Relaxed structures: amorphous SiO2/HfO2 with an oxide layer of 75% Bi and 25% B

Each slab has the added oxide between SiO2 below and HfO2 above. Learned potentials melted, quenched and relaxed it. DFT then relaxed only its middle, for up to 12 steps.

A slab (B2Bi6Hf24O108Si24), relaxed in r2SCAN:
164
Lattice="10.5 0 0 0 10.5 0 0 0 30" pbc="T T F"
O 5.676 0.878 5.429
O 5.989 3.707 5.561
O 4.788 8.552 5.645
O 7.83 5.786 5.837
O 5.156 6.067 6.192
Si 5.198 10.013 6.248
Si 5.959 2.256 6.311
Si 6.423 5.077 6.337
O -0.001 6.681 6.284
O 2.629 6.923 6.323
Si 4.192 7.309 6.551
O 2.158 2.069 6.706
O 1.403 4.589 6.701
Si 8.938 6.659 6.691
O 8.448 8.192 6.685
O 8.978 0.225 6.919
O 7.445 2.252 6.935
O 3.774 10.405 6.917
Si 1.363 6.176 7.024
O 10.113 2.678 7.227
O 6.44 9.789 7.269
O 4.737 2.256 7.411
Si 1.163 3.161 7.387
Si 3.377 1.341 7.501
Si 8.837 1.728 7.532
Si 8.029 9.513 7.477
O 6.666 4.734 7.931
O 4.245 7.67 8.149
O 8.926 6.031 8.202
O 1.363 6.406 8.652
O 6.693 7.176 8.772
O 1.645 3.34 8.943
Si 7.486 5.762 8.885
O 2.813 1.052 8.999
O 8.643 1.626 9.139
O 8.263 9.516 9.088
Si 5.213 7.354 9.389
Si 1.884 2.046 9.879
Si 8.193 0.329 10.004
O 0.498 1.292 10.148
Si 1.675 6.14 10.201
O 2.824 5.034 10.332
O 7.725 5.184 10.365
O 5.042 6.085 10.375
O 5.183 8.716 10.361
O 6.708 0.459 10.559
O 2.171 7.534 10.946
O 0.385 5.578 11.008
O 4.338 0.733 11.146
Si 5.489 10.101 11.178
O 9.111 0.046 11.309
Si 4.141 5.012 11.258
O 2.432 2.395 11.354
O 4.738 3.485 11.356
Si 0.14 0.553 11.529
O 1.242 9.915 11.738
Si 3.953 2.131 11.872
Si 7.728 4.827 11.942
O 7.836 3.247 12.196
Si 1.494 8.394 12.18
O 0.057 7.704 12.435
Si 10.475 6.089 12.495
O 8.989 5.542 12.749
O 3.79 5.552 12.723
O 10.483 1.515 12.812
O 6.587 5.618 12.777
O 5.752 9.755 12.751
Bi 4.506 7.439 13.302
Bi 8.431 1.719 13.516
O 3.976 1.862 13.466
O 2.41 8.382 13.51
O 0.975 5.557 13.626
O 8.857 7.691 14.386
Bi 5.229 0.45 14.529
Hf 7.425 6.312 14.524
Bi 1.336 2.146 14.747
O 9.615 2.75 14.883
O 5.55 6.787 15.024
O 1.331 0.136 15.238
Si 1.499 5.577 15.174
O 4.04 9.455 15.315
O 2.522 4.324 15.367
O 8.742 10.054 15.509
O 7.889 4.832 15.595
O 2.352 6.876 15.643
Hf 2.177 8.966 15.745
O 7.064 1.894 15.792
Si 9.142 8.482 15.757
O 0.164 5.385 16.07
O 5.236 3.265 16.344
O 0.142 8.284 16.423
Hf 9.421 3.969 16.538
B 6.514 2.913 16.587
Bi 4.174 5.095 16.603
O 0.625 2.502 16.806
O 8.031 7.804 16.752
Bi 8.478 0.851 17.153
O 7.35 3.307 17.637
O 2.247 9.205 17.9
O 6.936 10.153 18.09
O 2.842 4.325 18.259
O 2.962 1.468 18.422
O 5.905 5.438 18.445
O 9.631 9.647 18.447
O 10.047 4.039 18.459
Hf 1.5 2.832 18.568
Hf 0.62 8.175 18.588
Hf 7.837 8.312 18.68
B 5.379 6.602 19.002
O 4.031 6.771 19.069
O 9.331 7.021 19.127
O 5.614 2.033 19.447
O 6.221 7.566 19.408
O 1.248 6.519 19.521
Hf 6.43 3.811 19.556
Hf 2.703 10.468 19.596
O 0.899 1.351 19.834
O 8.197 1.487 19.854
Hf 6.346 0.355 19.965
Hf 9.967 5.293 19.97
Hf 2.94 5.383 19.985
Hf 9.717 0.339 20.116
O 1.026 9.286 20.316
O 4.53 9.909 20.275
O 1.212 4.116 20.431
O 8.167 4.345 20.439
O 4.613 4.289 20.488
O 8.059 9.421 20.489
O 2.861 0.172 22.102
O 6.361 0.175 22.102
O 9.854 0.176 22.103
O 2.862 5.421 22.101
O 6.36 5.425 22.101
O 9.853 5.425 22.101
O 2.866 2.896 22.293
O 6.366 2.898 22.298
O 9.865 2.9 22.299
O 2.867 8.146 22.294
O 6.367 8.149 22.299
O 9.864 8.15 22.299
Hf 1.116 4.012 22.585
Hf 4.616 4.013 22.585
Hf 8.114 4.016 22.588
Hf 1.116 9.262 22.586
Hf 4.617 9.263 22.587
Hf 8.115 9.266 22.59
Hf 2.866 1.427 23.685
Hf 6.366 1.428 23.688
Hf 9.865 1.429 23.688
Hf 2.866 6.676 23.684
Hf 6.366 6.676 23.687
Hf 9.865 6.679 23.686
O 1.113 0.133 24.055
O 4.616 0.133 24.058
O 8.111 0.136 24.062
O 1.118 2.574 24.112
O 4.614 2.575 24.112
O 8.117 2.578 24.114
O 1.113 5.383 24.053
O 4.615 5.382 24.057
O 8.111 5.385 24.06
O 1.118 7.824 24.111
O 4.615 7.824 24.112
O 8.117 7.827 24.114

A slab (B2Bi6Hf24O108Si24), relaxed in r2SCAN:
164
Lattice="10.5 0 0 0 10.5 0 0 0 29" pbc="T T F"
O 1.223 1.496 5.12
O 0.797 4.043 5.113
O 8.543 4.627 5.089
O 10.306 6.548 5.111
O 5.775 4.204 5.349
O 3.434 2.932 5.404
O 0.224 9.252 5.448
Si 10.056 5 5.593
Si 1.808 2.898 5.729
Si 1.114 0.074 5.901
Si 7.151 4.893 5.913
O 6.842 6.506 5.945
O 2.092 7.518 5.941
Si 0.482 7.724 5.993
O 2.669 10.062 5.954
Si 4.738 3.371 6.307
O 4.549 8.046 6.251
Si 3.081 8.616 6.588
Si 5.918 7.465 6.882
O 5.706 2.26 7.077
O 10.038 4.964 7.224
O 0.391 0.531 7.269
O 1.788 3.089 7.366
O 7.397 4.171 7.359
O 6.677 8.809 7.364
O 8.363 1.619 7.454
O 4.088 4.281 7.503
O 0.072 7.45 7.568
Si 7.131 2.637 7.844
Si 9.507 0.617 8.077
Si 2.647 4.184 8.238
O 1.87 5.605 8.228
Si 0.286 5.98 8.249
O 5.611 6.534 8.174
O 2.691 8.867 8.154
O 8.942 9.605 8.181
Si 7.537 9.067 8.709
O 4.383 0.456 9.144
O 6.608 2.223 9.355
Si 3.198 9.835 9.413
O 7.665 7.67 9.491
O 9.692 1.162 9.572
Si 6.547 6.484 9.552
O 6.825 10.136 9.646
O 10.083 5.798 9.684
O 2.863 3.832 9.817
Si 5.804 0.867 9.865
O 7.471 5.219 9.986
O 1.937 0.094 10.072
O 3.847 8.85 10.518
Si 8.977 5.05 10.62
O 2.875 6.382 10.556
O 9.261 3.461 10.722
O 5.494 6.781 10.708
Si 9.482 1.888 10.984
Si 2.736 4.845 11.097
Si 4.04 7.377 11.077
Si 1.182 0.129 11.524
O 5.649 0.952 11.476
O 0.141 9.391 11.546
O 0.378 1.551 11.755
O 1.332 4.584 11.823
O 8.27 1.299 11.893
O 9.094 5.649 12.134
O 3.928 4.673 12.204
Si 6.788 1.325 12.606
O 2.265 0.035 12.721
O 4.043 7.296 12.694
Bi 9.486 8.491 13.003
O 6.341 2.726 13.197
Si 4.49 5.816 13.254
O 6.081 5.731 13.42
Bi 0.245 5.141 13.475
O 0.578 7.182 13.504
O 6.86 0.183 13.806
Bi 3.212 1.393 14.027
Bi 7.401 4.357 14.179
O 4.343 10.175 14.389
O 10.481 9.556 14.508
O 3.708 5.707 14.659
Bi 2.004 8.768 14.868
Si 5.795 0.03 15.079
O 0.452 2.751 15.369
O 1.992 0.47 15.493
O 5.532 1.498 15.718
O 8.248 5.9 15.657
O 6.034 4.075 15.802
Bi 10.417 0.726 16.065
O 1.904 4.431 16.31
O 6.196 9.531 16.262
B 0.931 3.502 16.395
Hf 4.58 5.385 16.39
O 6.117 6.586 16.632
B 7.443 6.247 16.679
O 1.485 8.782 16.901
Hf 5.944 2.68 17.282
O 4.156 3.706 17.583
O 0.386 3.324 17.712
O 7.795 3.38 17.874
O 0.8 0.672 18.041
O 7.089 0.974 18.01
O 3.562 6.176 17.952
O 8 6.168 17.979
O 4.081 0.78 18.11
Hf 5.735 9.933 18.232
O 0.509 5.817 18.299
O 4.082 8.715 18.274
Hf 2.248 4.648 18.407
Hf 2.388 9.796 18.366
Hf 9.31 4.567 18.461
O 6.237 8.429 19.403
O 5.787 2.88 19.459
O 2.285 3.031 19.622
Hf 4.107 7.15 19.644
O 9.299 8.218 19.573
Hf 0.502 1.768 19.7
Hf 7.679 1.916 19.693
O 2.055 8.347 19.708
Hf 4.064 1.919 19.773
Hf 7.615 7.124 19.761
Hf 0.43 7.193 19.771
O 9.418 3.114 19.851
O 2.27 0.526 20.169
O 5.696 0.459 20.195
O 9.285 0.642 20.158
O 9.234 5.689 20.206
O 2.402 5.791 20.169
O 5.733 6 20.152
O 0.519 1.694 21.82
O 4.025 1.691 21.815
O 7.53 1.691 21.816
O 0.529 6.947 21.829
O 4.035 6.946 21.821
O 7.529 6.944 21.824
O 0.526 4.42 22.018
O 4.029 4.417 22.006
O 7.529 4.416 22.015
O 0.524 9.666 22.021
O 4.025 9.666 22.014
O 7.529 9.663 22.017
Hf 2.275 0.283 22.304
Hf 5.777 0.279 22.298
Hf 9.275 0.283 22.305
Hf 2.28 5.536 22.305
Hf 5.779 5.535 22.303
Hf 9.276 5.536 22.311
Hf 0.525 2.948 23.405
Hf 4.027 2.948 23.397
Hf 7.526 2.943 23.402
Hf 0.526 8.199 23.415
Hf 4.028 8.197 23.408
Hf 7.527 8.196 23.411
O 2.275 1.656 23.772
O 5.778 1.652 23.767
O 9.273 1.653 23.778
O 2.28 4.096 23.827
O 5.774 4.094 23.828
O 9.274 4.095 23.835
O 2.285 6.904 23.779
O 5.778 6.902 23.781
O 9.276 6.903 23.787
O 2.276 9.347 23.835
O 5.776 9.345 23.831
O 9.274 9.347 23.839

A slab (B2Bi6Hf24O108Si24), relaxed in r2SCAN:
164
Lattice="10.5 0 0 0 10.5 0 0 0 29" pbc="T T F"
O 4.267 8.167 5.016
O 4.216 2.88 5.145
O 5.078 5.465 5.07
O 3.462 0.288 5.259
O 1.594 2.156 5.538
O 9.48 2.924 5.456
O 6.843 3.628 5.509
Si 5.203 6.975 5.695
O 1.657 8.867 5.655
Si 3.172 1.799 5.816
Si 5.261 3.991 5.77
O 6.788 7.422 5.798
Si 3.259 9.254 5.766
O 10.28 0.239 5.891
O 8.656 5.58 5.979
O 9.494 8.159 6.027
Si 0.085 1.847 6.088
Si 8.335 3.964 6.083
Si 0.212 9.227 6.379
Si 8.275 7.118 6.459
O 4.516 6.729 7.135
O 3.715 9.208 7.337
O 3.427 1.845 7.426
O 4.916 3.97 7.382
O 0.013 2.103 7.689
O 8.313 3.641 7.664
O 0.502 9.185 7.997
O 8.092 7.309 8.08
Si 3.869 7.798 8.135
Si 4.4 2.756 8.355
Si 9.313 2.744 8.557
O 2.362 7.375 8.563
O 8.361 1.433 8.772
O 5.733 1.923 8.75
Si 1.021 8.116 9.11
O 10.32 7.058 9.427
O 4.673 7.963 9.542
Si 7.055 1.778 9.616
O 3.526 3.276 9.576
Si 8.675 7.068 9.566
O 9.807 3.319 9.985
O 8.028 5.78 10.279
O 7.296 3.129 10.475
O 8.231 8.293 10.547
O 1.388 8.977 10.456
O 7.094 0.545 10.701
O 9.793 10.495 10.905
Si 3.033 3.258 11.105
Si 4.777 7.504 11.127
Si 8.754 3.335 11.248
O 5.85 6.343 11.326
O 2.179 4.571 11.439
O 2.261 1.866 11.456
O 3.295 6.973 11.631
Si 0.418 9.552 11.619
Bi 4.848 0.346 11.693
Si 8.446 0.464 11.676
Si 7.329 5.666 11.851
O 4.371 3.181 11.99
O 5.138 8.806 12.054
O 8.851 1.966 12.172
O 8.82 4.607 12.198
Si 8.514 8.276 12.162
O 10.132 8.335 12.357
Si 2.573 5.78 12.466
O 6.528 4.464 12.731
O 8.033 9.771 12.704
O 7.863 6.953 12.794
O 1.132 10.435 12.765
Si 2.139 1.183 12.973
O 6.085 1.647 13.025
Si 5.583 3.224 13.065
O 1.204 6.203 13.253
O 3.571 0.529 13.386
O 3.55 5.253 13.631
O 1.733 2.342 14.014
O 5.091 3.449 14.621
B 1.164 6.322 14.638
Bi 9.52 3.86 14.749
Bi 4.188 7.276 15.001
Bi 2.909 3.673 15.248
O 0.16 5.633 15.329
O 6.816 9.262 15.306
O 2.117 6.959 15.367
O 7.83 4.858 15.512
Bi 5.351 0.634 15.593
B 7.99 9.214 15.743
O 6.897 2.051 16.095
O 9.149 9.168 16.232
Hf 6.342 3.887 16.337
O 3.837 2.121 16.409
O 4.655 5.703 16.435
O 4.18 8.908 16.393
O 9.945 3.091 16.7
Bi 9.448 5.91 17.579
O 5.167 0.467 17.975
O 0.142 7.673 17.975
O 10.379 0.399 18.124
O 5.177 3.799 18.121
O 7.733 3.791 18.051
O 7.951 7.485 18.099
O 7.877 0.358 18.152
Hf 9.093 2.066 18.19
O 2.603 3.907 18.152
O 2.627 0.413 18.256
Hf 3.866 5.543 18.344
O 2.952 7.357 18.283
Hf 3.849 9.271 18.304
Hf 9.277 9.206 18.413
Hf 3.898 2.102 18.474
O 0.227 5.548 19.381
O 5.441 5.866 19.493
O 5.484 8.935 19.461
Hf 6.54 0.367 19.62
O 0.088 2.394 19.561
Hf 1.366 7.443 19.626
Hf 1.212 0.436 19.672
Hf 6.614 3.881 19.699
Hf 6.816 7.343 19.736
Hf 1.344 3.938 19.758
O 5.388 2.089 19.914
O 0.161 9.154 19.959
O 7.918 2.152 20.086
O 2.656 9.153 20.118
O 7.958 9.164 20.146
O 2.616 2.16 20.157
O 2.682 5.616 20.171
O 7.867 5.588 20.201
O 1.504 0.394 21.806
O 6.753 0.391 21.807
O 1.504 3.892 21.808
O 6.751 3.894 21.808
O 1.503 7.394 21.805
O 6.754 7.389 21.805
O 4.031 0.394 22.007
O 9.283 0.39 22.006
O 4.031 3.896 22.006
O 9.281 3.888 22.007
O 4.032 7.394 22.004
O 9.282 7.391 22.004
Hf 2.921 2.144 22.291
Hf 8.17 2.139 22.292
Hf 2.92 5.645 22.291
Hf 8.171 5.64 22.291
Hf 2.921 9.143 22.291
Hf 8.172 9.142 22.291
Hf 0.259 0.389 23.394
Hf 5.506 0.392 23.393
Hf 0.257 3.888 23.393
Hf 5.506 3.893 23.394
Hf 0.256 7.389 23.392
Hf 5.509 7.392 23.392
O 1.555 2.141 23.764
O 4.361 2.146 23.819
O 6.801 2.141 23.763
O 9.613 2.139 23.819
O 1.555 5.643 23.765
O 4.364 5.646 23.818
O 6.805 5.644 23.765
O 9.614 5.64 23.816
O 1.555 9.141 23.764
O 4.363 9.142 23.818
O 6.803 9.144 23.762
O 9.613 9.14 23.818

A slab (B2Bi6Hf24O108Si24), relaxed in r2SCAN:
164
Lattice="10.5 0 0 0 10.5 0 0 0 29" pbc="T T F"
O 6.141 0.869 5.055
O 5.346 5.989 5.234
O 4.824 8.987 5.176
O 8.602 1.873 5.342
O 6.362 3.542 5.282
O 3.577 0.885 5.676
Si 7.016 2.098 5.682
Si 4.957 0.007 5.784
O 0.947 1.643 5.816
O 10.083 3.88 5.805
Si 5.143 7.518 5.843
O 1.465 5.712 5.91
O 9.335 6.486 5.866
Si 9.977 2.309 6.151
Si 5.979 4.816 6.212
O 6.708 7.78 6.324
Si 10.425 5.354 6.362
Si 2.174 0.802 6.496
O 1.809 9.721 6.468
Si 7.979 6.825 6.742
O 3.753 7.246 6.707
O 7.331 5.355 6.931
Si 2.366 6.455 7.061
O 6.782 2.084 7.295
O 5.356 10.391 7.381
O 5.014 4.557 7.492
O 1.222 7.476 7.606
O 9.706 1.882 7.698
Si 1.21 9.049 7.816
O 10.347 5.186 7.977
O 2.41 1.189 8.092
O 8.545 7.534 8.062
O 10.334 9.829 8.091
Si 6.513 0.741 8.152
O 2.702 5.34 8.188
O 7.905 10.429 8.171
Si 9.359 0.531 8.532
Si 4.13 4.897 8.809
O 2.051 9.449 9.17
Si 9.969 4.64 9.465
Si 2.468 0.474 9.577
O 6.065 1.219 9.614
Si 9.174 7.324 9.562
O 3.565 3.62 9.677
O 9.068 3.333 9.774
O 4.695 6.058 9.822
O 0.294 7.282 9.822
O 8.896 5.78 10.03
O 9.488 0.813 10.102
O 0.939 4.313 10.098
O 1.64 1.716 10.236
Si 2.156 3.265 10.431
O 8.69 8.507 10.597
O 3.611 0.17 10.691
Si 9.139 2.173 10.918
Si 6.165 1.534 11.207
Si 4.154 6.77 11.241
O 2.53 6.876 11.188
Si 1.008 7.329 11.279
O 4.649 8.318 11.427
O 7.671 2.044 11.57
O 5.247 2.749 11.722
O 0.631 8.848 11.768
Si 9.487 9.063 11.936
Si 4.387 9.87 11.895
O 5.831 0.137 11.97
O 10.172 2.617 12.037
O 2.344 3.275 12.035
O 0.223 6.375 12.375
O 4.665 5.855 12.46
Bi 6.216 4.402 12.607
O 9.277 10.464 12.648
Si 1.019 2.886 12.9
O 9.101 7.963 13.127
B 9.751 6.753 13.246
O 3.709 9.942 13.377
O 1.285 1.509 13.744
O 0.786 4.176 13.779
O 9.318 6.011 14.327
O 5.874 3.542 14.477
O 6.958 6.403 14.452
Bi 0.054 10.379 14.459
Bi 3.487 1.076 14.844
B 8.204 6.554 15.033
O 9.21 1.068 15.439
Bi 5.548 7.695 15.555
Bi 0.023 4.179 15.703
O 1.844 0.494 16.201
Hf 6.348 4.274 16.226
O 1.257 5.74 16.202
O 8.324 7.228 16.231
O 4.957 5.821 16.252
O 4.785 0.311 16.368
O 8.244 4.622 16.353
Bi 8.536 1.272 17.424
O 6.158 2.821 17.677
O 5.981 7.866 17.7
O 10.413 2.436 17.86
O 3.183 4.817 18.006
Hf 8.567 6.201 18.018
O 3.088 7.438 18.009
O 10.317 7.475 18.024
Hf 1.339 1.014 18.084
O 3.165 1.975 18.11
O 10.134 4.995 18.052
Hf 1.453 6.057 18.131
Hf 5.063 1.051 18.171
O 6.609 5.355 18.181
O 9.896 10.364 18.25
Hf 4.701 6.107 18.382
O 6.884 0.024 18.537
O 1.585 9.909 19.279
O 4.568 9.95 19.341
Hf 6.416 8.836 19.4
Hf 10.261 8.767 19.442
Hf 3.128 3.478 19.547
Hf 10.115 3.608 19.572
Hf 6.688 3.736 19.604
O 8.281 7.855 19.629
Hf 3.08 8.652 19.588
O 1.408 4.68 19.742
O 8.413 4.883 19.785
O 8.339 2.333 19.909
O 4.851 4.714 19.879
O 1.347 2.143 19.995
O 4.974 2.192 20.001
O 4.862 7.447 20.018
O 1.361 7.46 20.04
O 3.106 8.622 21.648
O 6.614 8.62 21.646
O 10.112 8.619 21.648
O 3.106 3.372 21.651
O 6.614 3.369 21.65
O 10.113 3.37 21.653
O 3.114 0.847 21.842
O 6.616 0.845 21.844
O 10.116 0.843 21.843
O 3.114 6.096 21.843
O 6.616 6.094 21.838
O 10.117 6.092 21.844
Hf 1.364 1.964 22.136
Hf 4.866 1.962 22.134
Hf 8.366 1.961 22.136
Hf 1.365 7.213 22.134
Hf 4.867 7.211 22.129
Hf 8.367 7.211 22.131
Hf 3.115 4.629 23.235
Hf 6.617 4.628 23.231
Hf 10.116 4.626 23.237
Hf 3.114 9.878 23.232
Hf 6.616 9.874 23.231
Hf 10.115 9.875 23.233
O 1.364 3.336 23.608
O 4.864 3.337 23.602
O 8.366 3.334 23.606
O 1.362 8.586 23.604
O 4.865 8.585 23.597
O 8.364 8.583 23.601
O 1.366 0.528 23.662
O 4.865 0.526 23.661
O 8.366 0.524 23.663
O 1.367 5.779 23.664
O 4.868 5.777 23.658
O 8.364 5.777 23.66

A slab (B2Bi6Hf24O108Si24), relaxed in r2SCAN:
164
Lattice="10.5 0 0 0 10.5 0 0 0 29" pbc="T T F"
O 1.266 4.502 5.065
O 9.204 5.132 5.242
O 0.423 7.21 5.174
O 2.024 1.841 5.391
O 6.231 4.824 5.43
O 7.524 7.031 5.499
O 1.295 9.807 5.458
Si 0.225 5.643 5.63
O 9.134 9.117 5.613
O 6.347 9.361 5.58
O 3.734 3.728 5.774
Si 7.704 5.474 5.837
Si 2.143 3.384 5.894
Si 0.193 8.676 5.899
O 3.873 10.435 5.982
Si 2.305 0.413 6.124
Si 7.675 8.526 6.06
Si 4.957 4.532 6.459
Si 5.14 9.681 6.655
O 4.251 5.845 7.097
O 0.579 5.734 7.224
O 1.551 3.405 7.436
O 7.866 5.01 7.385
O 4.654 8.32 7.395
O 0.396 8.59 7.49
O 2.048 0.667 7.708
O 5.615 3.677 7.676
O 7.579 8.41 7.686
O 5.914 10.472 7.857
O 7.849 2.363 8.125
Si 7.139 3.821 8.205
Si 4.088 7.032 8.184
O 10.08 0.892 8.319
Si 1.022 4.642 8.348
O 2.556 7.418 8.535
Si 7.001 9.549 8.68
Si 1.189 8.236 8.838
Si 1.056 0.605 8.938
Si 8.766 1.44 9.095
O 10.32 4.045 9.244
O 7.963 0.099 9.447
O 2.259 4.841 9.408
O 4.755 6.579 9.574
O 1.335 9.656 9.639
O 0.157 7.322 9.687
O 7.03 4.199 9.766
O 6.23 8.83 9.899
O 1.304 1.794 10.005
Si 0.223 2.953 10.405
O 9.294 2.154 10.491
O 8.437 6.223 10.562
Si 2.602 4.332 10.93
Si 9.616 7.264 10.937
Si 7.379 5.112 11.032
O 3.61 3.071 11.141
Si 4.656 6.516 11.2
O 1.101 3.821 11.502
O 8.905 8.662 11.473
O 3.348 5.609 11.623
O 6.034 5.768 11.676
O 4.662 0.584 11.784
Bi 6.118 9.434 11.847
O 4.584 7.955 11.95
O 8.025 4.164 12.173
Si 4.186 2.062 12.311
O 10.459 6.938 12.26
O 0.46 0.008 13.007
O 5.373 2.835 13.107
O 2.943 1.724 13.348
Hf 9.798 8.539 13.317
O 9.303 2.234 13.432
Si 8.715 3.748 13.548
Bi 2.594 10.127 13.481
Si 9.968 0.859 14.034
O 9.882 4.777 14.002
O 1.079 8.217 14.272
O 8.851 10.221 14.286
O 8.566 7.366 14.439
Bi 1.417 3.631 14.763
Bi 5.454 4.05 14.796
O 7.676 3.992 14.833
O 2.197 5.674 14.837
O 0.369 1.243 15.302
Si 1.56 7.064 15.298
B 7.539 7.685 15.325
O 6.709 8.729 15.274
O 3.159 10.255 15.625
Hf 9.181 5.383 15.871
O 5.077 2.494 16.015
O 2.715 7.883 16.128
O 10.297 3.689 16.298
O 0.249 6.715 16.281
O 7.52 6.697 16.33
Bi 7.315 0.087 16.434
O 2.295 2.796 16.55
B 3.127 9.174 16.472
Hf 3.811 1.599 17.332
Hf 0.405 1.832 17.3
O 9.273 0.683 17.691
O 3.57 9.292 17.746
O 5.574 0.542 17.762
O 5.899 5.296 17.946
O 9.054 5.378 17.928
O 7.523 9.078 17.924
O 1.953 5.398 17.977
O 1.99 0.845 18.053
Bi 3.867 6.732 18.197
O 0.432 8.931 18.185
Hf 7.347 6.873 18.413
Hf 0.438 6.91 18.461
O 3.952 2.972 18.858
O 0.324 3.045 19.007
O 5.665 7.792 19.146
O 7.441 3.033 19.205
O 9.097 7.617 19.233
Hf 9.21 9.702 19.244
O 2.203 7.64 19.308
Hf 5.735 4.042 19.438
Hf 2.121 4.121 19.419
Hf 2.063 9.701 19.37
Hf 5.713 9.79 19.378
Hf 9.075 4.08 19.519
O 3.887 5.323 19.935
O 0.361 0.145 20.039
O 3.91 0.053 19.98
O 7.432 0.076 20.012
O 0.382 5.442 19.989
O 7.412 5.489 20
O 2.148 4.216 21.607
O 5.652 4.208 21.61
O 9.148 4.212 21.607
O 2.143 9.462 21.606
O 5.649 9.459 21.612
O 9.14 9.462 21.61
O 2.148 1.487 21.808
O 5.649 1.483 21.815
O 9.146 1.487 21.811
O 2.146 6.739 21.792
O 5.645 6.733 21.8
O 9.143 6.736 21.797
Hf 0.395 0.372 22.096
Hf 3.896 0.372 22.102
Hf 7.397 0.37 22.103
Hf 0.395 5.622 22.085
Hf 3.894 5.62 22.09
Hf 7.395 5.617 22.09
Hf 2.148 2.958 23.192
Hf 5.65 2.955 23.197
Hf 9.15 2.958 23.195
Hf 2.144 8.203 23.186
Hf 5.646 8.2 23.19
Hf 9.144 8.201 23.189
O 0.399 1.806 23.623
O 3.898 1.806 23.629
O 7.4 1.804 23.631
O 0.397 4.247 23.558
O 3.896 4.246 23.562
O 7.4 4.245 23.565
O 7.395 7.049 23.617
O 0.396 7.051 23.612
O 3.893 7.051 23.616
O 0.391 9.492 23.561
O 3.891 9.491 23.564
O 7.394 9.489 23.57

A slab (B2Bi6Hf24O108Si24), relaxed in r2SCAN:
164
Lattice="10.5 0 0 0 10.5 0 0 0 30" pbc="T T F"
O 4.432 2.27 5.428
O 1.666 3.479 5.545
O 6.175 0.134 5.714
O 7.003 2.709 5.846
O 9.395 3.806 5.773
O 8.606 9.774 6.097
Si 5.783 1.675 6.156
Si 3.135 2.977 6.162
O 7.207 5.324 6.388
O 6.801 7.912 6.37
O 0.163 8.031 6.42
Si 0.353 3.848 6.497
Si 7.929 3.869 6.499
Si 7.053 9.508 6.54
O 0.58 0.2 6.654
O 3.737 4.37 6.727
Si 10.016 9.482 6.837
O 2.503 6.864 6.873
O 0.433 5.36 7.114
O 2.725 1.775 7.167
Si 6.63 6.561 7.275
Si 0.928 6.899 7.326
Si 3.577 5.791 7.472
O 0.365 2.667 7.644
O 5.041 6.431 7.564
Si 1.262 1.297 7.657
O 5.627 1.62 7.79
O 8.175 3.65 8.086
O 6.676 9.743 8.113
O 9.646 9.429 8.405
O 7.392 6.573 8.72
Si 6.426 0.661 8.848
O 2.892 5.455 8.904
O 0.65 7.372 8.882
O 1.536 0.612 9.085
O 7.923 1.244 9.11
Si 8.152 2.839 9.486
Si 10.203 8.492 9.593
O 5.587 0.307 10.165
Si 7.349 7.313 10.178
O 3.41 9.345 10.153
O 4.776 4.538 10.291
Si 3.185 4.823 10.346
O 6.002 8.23 10.296
Si 2.033 10.23 10.334
O 6.861 3.112 10.427
O 9.431 3.303 10.358
O 8.835 8.024 10.368
O 0.723 9.26 10.642
Si 4.962 9.421 10.723
O 2.461 3.424 10.793
Si 5.547 3.495 11.246
O 2.849 5.963 11.414
O 7.263 6.299 11.436
O 2.337 0.794 11.514
O 10.398 5.627 11.496
O 4.595 2.262 11.63
Si 9.819 4.123 11.732
Si 2.971 2.27 11.872
O 4.921 9.447 12.347
O 0.303 3.206 12.602
O 5.904 4.312 12.617
O 8.471 4.315 12.643
Si 7.199 5.281 12.699
Si 3.037 6.491 12.916
Bi 10.234 7.12 13.008
O 4.479 7.21 13.013
O 1.911 7.709 13.038
B 5.153 8.394 13.206
O 2.758 2.493 13.44
O 2.816 5.315 13.994
O 7.209 6.059 14.116
O 6.158 8.428 14.12
Bi 1.947 9.642 14.196
Bi 1.281 3.756 14.367
O 0.086 5.775 14.466
Si 6.384 7.134 15.096
O 3.734 9.25 15.129
O 0.634 8.565 15.312
O 5.024 6.433 15.616
Bi 5.056 4.338 15.775
O 7.369 7.442 16.336
Bi 1.167 6.562 16.464
B 3.942 9.011 16.485
O 6.728 2.167 16.74
O 9.479 1.788 16.944
O 6.858 4.701 16.873
O 10.149 4.844 16.879
O 5.171 9.157 17.026
O 7.801 10.164 17.088
Si 7.952 1.271 17.25
O 1.928 3.573 17.288
Hf 8.437 5.876 17.312
O 2.848 8.671 17.257
O 9.926 7.383 17.36
Bi 10.134 9.481 17.737
O 4.552 4.115 17.806
Hf 0.092 3.207 18.006
Hf 6.685 8.707 18.241
Hf 6.457 3.351 18.495
O 1.423 1.603 18.792
O 1.661 6.63 18.785
O 7.844 1.697 18.888
O 8.501 4.425 18.893
O 7.689 6.944 18.858
O 4.81 2.028 19.045
Hf 3.022 3.098 18.958
O 4.783 7.397 19.09
Hf 2.885 8.216 19.23
O 8.684 9.415 19.341
O 1.006 9.298 19.453
O 0.725 3.948 19.752
O 6.208 9.903 19.786
O 6.25 4.574 20.139
O 3.243 4.616 20.223
O 3.284 9.866 20.322
Hf 1.401 0.509 20.447
Hf 8.136 0.455 20.489
Hf 4.815 0.681 20.528
Hf 1.31 5.657 20.49
Hf 8.063 5.771 20.471
Hf 4.803 5.964 20.502
O 9.985 1.215 20.909
O 9.956 6.469 20.92
O 2.984 1.819 20.961
O 2.952 7.025 21.032
O 6.546 1.63 21.12
O 6.53 6.929 21.129
O 1.249 0.442 22.663
O 4.751 0.446 22.662
O 8.257 0.442 22.663
O 1.248 5.692 22.663
O 4.747 5.694 22.662
O 8.257 5.693 22.663
O 1.249 2.97 22.859
O 4.746 2.973 22.855
O 8.246 2.97 22.86
O 1.245 8.22 22.862
O 4.745 8.222 22.859
O 8.243 8.219 22.861
Hf 2.997 1.858 23.146
Hf 6.495 1.86 23.147
Hf 9.998 1.857 23.146
Hf 2.994 7.109 23.148
Hf 6.494 7.109 23.149
Hf 9.995 7.107 23.149
Hf 1.248 4.443 24.248
Hf 4.746 4.444 24.246
Hf 8.249 4.444 24.247
Hf 1.246 9.694 24.248
Hf 4.746 9.695 24.247
Hf 8.246 9.693 24.248
O 2.996 0.489 24.619
O 6.498 0.489 24.617
O 9.998 0.487 24.62
O 2.996 5.74 24.62
O 6.497 5.738 24.618
O 9.999 5.738 24.623
O 2.998 3.298 24.672
O 6.494 3.299 24.672
O 9.998 3.297 24.67
O 2.997 8.549 24.673
O 6.492 8.547 24.675
O 9.994 8.547 24.673
